Zn2SbFe3O8 (R-3m)

Zn2SbFe3O8 was built from Zn2SbNi3O8 (R-3m; itself a constructed crystal) by replacing Ni by Fe.

How was it computed?
We optimised the atoms and lattice with plane-wave r2SCAN in our DFT code, keeping the symmetry. For comparison we relaxed it with the hybrid HSE06 (our DFT code) and PBEsol (our DFT code).

Computing times, on virtual CPUs of a shared AMD EPYC server
Method | k-points | One run
r2SCAN (our DFT code) | 7×7×7 | 1.9 min on 1 CPU
PBEsol (our DFT code) | 7×7×7 | 1.8 min on 1 CPU
r2SCAN (our DFT code, second run) | 7×7×7 | 87 s on 1 CPU
HSE06 (our DFT code) | 7×7×7 | 63 s on 16 CPUs
One run is the wall time to compute the 14-atom cell from scratch, at fixed geometry with those k-points, plus any analysis of its bands, orbitals and charges, which differs between methods.

HSE06 tends to make a metal's bands too wide and its moments too large, so a GGA is often nearer to measurement. Bulk Zn2SbFe3O8 was computed with parallel spins. At its relaxed geometry under PBEsol, the lower of two antiparallel starts ends within 15 meV per magnetic atom, so the true order is left open.

Where are the atoms?
The crystal is trigonal (R-3m). Its primitive cell in fractional coordinates:
a, b, c = 6.164, 6.164, 6.164 Å; α, β, γ = 57.88°, 57.88°, 57.88°
O 0.2357 0.2357 0.2357
O 0.7643 0.7643 0.7643
O 0.2334 0.7722 0.2334
O 0.7666 0.2278 0.7666
O 0.2334 0.2334 0.7722
O 0.7666 0.7666 0.2278
O 0.7722 0.2334 0.2334
O 0.2278 0.7666 0.7666
Fe 0 0 0.5
Fe 0.5 0 0
Fe 0 0.5 0
Zn 0.3641 0.3641 0.3641
Zn 0.6359 0.6359 0.6359
Sb 0 0 0

What does the calculation predict?
Property | r2SCAN | HSE06 | PBEsol
Formation energy (eV/atom) | −1.562 | −1.568 | −1.287
Spin moment per atom (μB) | 0.93 | 0.93 | 0.93
Volume per atom (Å³) | 11.25 | 11.31 | 11.10
Bulk modulus (GPa) | 166 | n/a | 163

It has no band gap in r2SCAN, and the states at the Fermi level are mainly Fe d. It has none in HSE06 either. The hybrid HSE06 in the program VASP has no result, as it failed a test of convergence. PBEsol+DMFT in the program w2dynamics has no result, as it moved more charge than its fixed density allows.

What is known of its stability?
At 0 K, PBEsol finds no imaginary vibration at the zone centre.